Relaxed structures: I4/mcm W2B(101) on Fm-3m NaI(100)

4 cells of W2B(101) on 4 of NaI(100), with [1-1-1] along [011]; the film is strained by +2.5% and −1.8% in the plane and +0.0% along its normal. The learned potential PET-MAD placed the film on the substrate, for up to three pairs of terminations. DFT then relaxed up to 6 Å on each side of the interface, with the rest of the substrate held and the rest of the film rigid, and the same atoms of each slab alone.

The interface (28 B, 24 I, 24 Na and 56 W atoms), relaxed in r2SCAN+rVV10:
132
Lattice="4.512 0 0 0 18.0479 0 0 0 43.2" pbc="T T F"
I 0.006 -0.001 6.724
I 0.006 4.511 6.724
I 0.006 9.023 6.724
I 0.006 13.535 6.724
Na 2.263 2.256 6.897
Na 2.263 6.768 6.897
Na 2.263 11.28 6.897
Na 2.263 15.792 6.897
Na 0.012 0.005 9.934
Na 0.012 4.517 9.934
Na 0.012 9.028 9.934
Na 0.012 13.54 9.934
I 2.259 2.257 10
I 2.259 6.769 10
I 2.259 11.281 10
I 2.259 15.793 10
I 0 0 13.157
Na 2.256 2.256 13.157
I 0 4.512 13.157
Na 2.256 6.768 13.157
I 0 9.024 13.157
Na 2.256 11.28 13.157
I 0 13.536 13.157
Na 2.256 15.792 13.157
Na 0 0 16.347
I 2.256 2.256 16.347
Na 0 4.512 16.347
I 2.256 6.768 16.347
Na 0 9.024 16.347
I 2.256 11.28 16.347
Na 0 13.536 16.347
I 2.256 15.792 16.347
Na 2.335 6.868 19.447
Na 2.392 2.334 19.475
I 0.158 4.595 19.509
I 0.029 9.101 19.532
Na 2.24 11.335 19.461
I 0.097 -0.002 19.622
I 4.45 13.59 19.583
Na 2.256 15.78 19.564
I 2.833 2.495 22.586
I 2.539 6.899 22.577
I 1.997 11.314 22.602
Na 0.452 0.403 22.794
Na 0.498 4.648 22.807
Na 0.172 8.968 22.968
I 1.71 15.492 23.042
Na 4.109 13.364 23.08
W 1.522 11.945 25.426
W 0.421 16.648 25.438
W 3.658 3.025 25.496
W 2.57 7.496 25.464
B 1.34 3.627 25.582
B 0.277 8.11 25.62
B 3.787 12.569 25.71
W 2.649 14.783 25.809
B 2.687 17.112 25.771
W 1.499 1.27 25.922
W 0.373 5.773 25.948
W 3.781 10.231 25.911
W 2.615 5.029 27.031
W 1.5 9.569 27.04
W 0.382 14.129 27.024
W 3.774 0.576 27.069
B 0.321 11.749 27.348
B 3.689 16.227 27.339
B 2.664 2.629 27.515
B 1.534 7.157 27.48
W 0.397 3.261 27.731
W 3.775 7.776 27.729
W 2.61 12.292 27.704
W 1.472 16.767 27.714
W 1.545 1.135 28.909
W 0.411 5.662 28.898
W 3.823 10.198 28.872
W 2.7 14.695 28.887
B 3.795 1.748 29.176
B 2.665 6.257 29.162
B 1.582 10.741 29.208
B 0.46 15.236 29.224
W 2.714 3.862 29.502
W 1.589 8.366 29.49
W 0.462 12.864 29.464
W 3.842 17.365 29.488
W 0.46 3.175 30.714
W 3.844 7.686 30.714
W 2.716 12.198 30.714
W 1.588 16.71 30.714
B 0.492 0.768 31.004
B 3.876 5.28 31.004
B 2.748 9.792 31.004
B 1.62 14.304 31.004
W 2.757 1.348 31.29
W 1.629 5.86 31.29
W 0.501 10.372 31.29
W 3.885 14.884 31.29
W 2.788 3.762 32.509
W 1.66 8.274 32.509
W 0.532 12.786 32.509
W 3.916 17.298 32.509
B 0.521 4.344 32.805
B 3.905 8.856 32.805
B 2.777 13.368 32.805
B 1.649 17.88 32.805
W 0.551 1.934 33.084
W 3.935 6.446 33.084
W 2.807 10.958 33.084
W 1.679 15.47 33.084
W 2.821 1.266 34.303
W 1.693 5.777 34.303
W 0.565 10.29 34.303
W 3.949 14.801 34.303
B 1.708 3.351 34.556
B 0.581 7.863 34.556
B 3.964 12.375 34.556
B 2.837 16.887 34.556
W 3.975 3.99 34.981
W 2.847 8.502 34.981
W 1.719 13.014 34.981
W 0.591 17.526 34.981
W 0.636 1.907 36.121
W 4.02 6.419 36.121
W 2.892 10.931 36.121
W 1.764 15.443 36.121
B 2.856 2.45 36.412
B 1.728 6.962 36.412
B 0.6 11.474 36.412
B 3.984 15.986 36.412
W 2.971 0.127 36.525
W 1.843 4.639 36.525
W 0.715 9.151 36.525
W 4.099 13.663 36.525

The strained slab of I4/mcm W2B(101) alone (28 B and 56 W atoms), relaxed in r2SCAN+rVV10:
84
Lattice="4.512 0 0 0 18.0479 0 0 0 25.6" pbc="T T F"
W 3.755 3.119 7.309
B 1.421 3.73 7.346
W 2.627 7.631 7.309
B 0.293 8.242 7.346
W 1.499 12.143 7.309
B 3.677 12.754 7.346
W 0.371 16.655 7.309
B 2.549 17.266 7.346
W 1.57 1.371 7.702
W 0.442 5.883 7.702
W 3.826 10.395 7.702
W 2.698 14.907 7.702
W 3.804 0.611 8.812
W 2.676 5.123 8.812
W 1.548 9.635 8.812
W 0.42 14.147 8.812
B 2.703 2.69 9.308
B 1.575 7.202 9.308
B 0.447 11.714 9.308
B 3.83 16.227 9.308
W 0.427 3.343 9.509
W 3.811 7.855 9.51
W 2.683 12.366 9.509
W 1.555 16.878 9.51
W 1.572 1.222 10.698
W 0.444 5.734 10.698
W 3.828 10.246 10.698
W 2.7 14.758 10.698
B 3.82 1.831 10.933
B 2.692 6.343 10.933
B 1.564 10.855 10.933
B 0.436 15.367 10.933
W 2.752 3.941 11.291
W 1.623 8.453 11.291
W 0.495 12.965 11.291
W 3.879 17.477 11.291
W 0.497 3.245 12.511
W 3.881 7.757 12.511
W 2.753 12.269 12.511
W 1.625 16.781 12.511
B 0.529 0.838 12.802
B 3.913 5.35 12.802
B 2.785 9.862 12.802
B 1.657 14.374 12.802
W 2.795 1.418 13.088
W 1.667 5.93 13.088
W 0.539 10.442 13.088
W 3.923 14.954 13.088
W 2.825 3.833 14.306
W 1.697 8.345 14.306
W 0.569 12.857 14.306
W 3.953 17.369 14.306
B 0.559 4.414 14.602
B 3.943 8.926 14.602
B 2.815 13.438 14.602
B 1.687 17.95 14.602
W 0.589 2.004 14.882
W 3.973 6.516 14.882
W 2.845 11.028 14.882
W 1.717 15.54 14.882
W 2.859 1.336 16.101
W 1.731 5.848 16.101
W 0.603 10.36 16.101
W 3.987 14.872 16.101
B 1.746 3.421 16.353
B 0.618 7.933 16.353
B 4.002 12.445 16.353
B 2.874 16.957 16.353
W 4.013 4.06 16.778
W 2.885 8.572 16.778
W 1.757 13.084 16.778
W 0.629 17.596 16.778
W 0.673 1.977 17.918
W 4.057 6.489 17.918
W 2.929 11.002 17.918
W 1.801 15.514 17.918
B 2.894 2.52 18.21
B 1.766 7.032 18.21
B 0.638 11.544 18.21
B 4.022 16.056 18.21
W 3.009 0.197 18.323
W 1.881 4.709 18.323
W 0.752 9.221 18.323
W 4.136 13.733 18.323
